Relaxed crystal structures

Li2PtP (R3m), relaxed in r2SCAN:
{"group": "R3m", "cell": {"a": 4.022, "c": 12.568}, "sites": [["P", "3a", 0, 0, 0], ["Pt", "3a", 0, 0, 0.3401], ["Li", "3a", 0, 0, 0.5594], ["Li", "3a", 0, 0, 0.7824]]}

Na20Sr6P3 (P-3), relaxed in r2SCAN:
{"group": "P-3", "cell": {"a": 7.667, "c": 22.563}, "sites": [["P", "1a", 0, 0, 0], ["P", "2d", "1/3", "2/3", -0.0004], ["Sr", "6g", 0.3328, -0.0017, 0.0694], ["Na", "2d", "1/3", "2/3", 0.2259], ["Na", "6g", 0.3339, 0.1887, 0.2323], ["Na", "2d", "1/3", "2/3", 0.6332], ["Na", "6g", 0.3349, 0.1737, 0.6345], ["Na", "1b", 0, 0, 0.5], ["Na", "3f", 0.5, 0, 0.5]]}

Sr2Mg7P (P-3), relaxed in r2SCAN:
{"group": "P-3", "cell": {"a": 8.519, "c": 17.782}, "sites": [["P", "1a", 0, 0, 0], ["P", "3e", 0.5, 0, 0], ["Sr", "2d", "1/3", "2/3", 0.9095], ["Sr", "6g", 0.334, 0.1676, 0.9092], ["Mg", "2d", "1/3", "2/3", 0.2783], ["Mg", "6g", 0.4736, 0.0914, 0.2792], ["Mg", "6g", 0.1937, 0.2346, 0.2861], ["Mg", "2d", "1/3", "2/3", 0.5747], ["Mg", "6g", 0.4785, 0.096, 0.5724], ["Mg", "6g", 0.192, 0.239, 0.5711]]}

K7Sr2P (P-3m1), relaxed in r2SCAN:
{"group": "P-3m1", "cell": {"a": 4.586, "c": 34.934}, "sites": [["P", "1a", 0, 0, 0], ["Sr", "2d", "1/3", "2/3", 0.0435], ["K", "2c", 0, 0, 0.158], ["K", "2d", "1/3", "2/3", 0.7267], ["K", "2d", "1/3", "2/3", 0.3867], ["K", "1b", 0, 0, 0.5]]}

Na20Sr6P3 (P-3), relaxed in PBEsol:
{"group": "P-3", "cell": {"a": 7.555, "c": 22.248}, "sites": [["P", "1a", 0, 0, 0], ["P", "2d", "1/3", "2/3", -0.0005], ["Sr", "6g", 0.3326, -0.0021, 0.0703], ["Na", "2d", "1/3", "2/3", 0.2241], ["Na", "6g", 0.3339, 0.1914, 0.231], ["Na", "2d", "1/3", "2/3", 0.6339], ["Na", "6g", 0.335, 0.1742, 0.6352], ["Na", "1b", 0, 0, 0.5], ["Na", "3f", 0.5, 0, 0.5]]}

Na20Sr6Pt3 (P-3), relaxed in PBEsol:
{"group": "P-3", "cell": {"a": 7.46, "c": 22.214}, "sites": [["Pt", "1a", 0, 0, 0], ["Pt", "2d", "1/3", "2/3", -0.0004], ["Sr", "6g", 0.3327, -0.0022, 0.0721], ["Na", "2d", "1/3", "2/3", 0.2232], ["Na", "6g", 0.3339, 0.1916, 0.231], ["Na", "2d", "1/3", "2/3", 0.634], ["Na", "6g", 0.3351, 0.1741, 0.6355], ["Na", "1b", 0, 0, 0.5], ["Na", "3f", 0.5, 0, 0.5]]}

Na20Sr6P3 (P-3), relaxed in r2SCAN:
{"group": "P-3", "cell": {"a": 7.661, "c": 45.313}, "sites": [["Sr", "6g", 0.666, 0, 0.0479], ["P", "2c", 0, 0, 0.0829], ["P", "2d", "1/3", "2/3", 0.0831], ["P", "2d", "1/3", "2/3", 0.9169], ["Sr", "6g", 0.3322, 0, 0.1173], ["Na", "2c", 0, 0, 0.196], ["Na", "6g", -0.0007, 0.5198, 0.1994], ["Na", "2d", "1/3", "2/3", 0.7335], ["Na", "6g", 0.3314, 0.1721, 0.7344], ["Na", "2d", "1/3", "2/3", 0.3323], ["Na", "6g", 0.3328, 0.1685, 0.3327], ["Na", "2c", 0, 0, 0.3998], ["Na", "6g", 0.499, -0.0003, 0.3996], ["Na", "2d", "1/3", "2/3", 0.5336], ["Na", "6g", 0.3335, 0.1663, 0.5335]]}

Na20Sr6P3 (P-3), relaxed in r2SCAN:
{"group": "P-3", "cell": {"a": 7.734, "c": 44.925}, "sites": [["Sr", "1a", 0, 0, 0], ["Sr", "2d", "1/3", "2/3", 0], ["P", "6g", 0.6664, 0.0003, 0.0417], ["Sr", "6g", 0.3323, -0.0003, 0.0709], ["Na", "2c", 0, 0, 0.1523], ["Na", "6g", -0.0011, 0.5262, 0.1542], ["Na", "2d", "1/3", "2/3", 0.7786], ["Na", "6g", 0.3308, 0.1757, 0.7799], ["Na", "2d", "1/3", "2/3", 0.2859], ["Na", "6g", 0.3302, 0.1686, 0.2883], ["Na", "2c", 0, 0, 0.3586], ["Na", "6g", 0.4938, -0.0096, 0.354], ["Na", "2d", "1/3", "2/3", 0.586], ["Na", "6g", 0.3396, 0.1694, 0.5727], ["Sr", "1b", 0, 0, 0.5], ["Sr", "2d", "1/3", "2/3", 0.5047]]}

Sr3P2 (P-3m1), relaxed in r2SCAN:
{"group": "P-3m1", "cell": {"a": 4.996, "c": 7.306}, "sites": [["Sr", "1a", 0, 0, 0], ["P", "2d", "1/3", "2/3", 0.228], ["Sr", "2d", "1/3", "2/3", 0.6651]]}
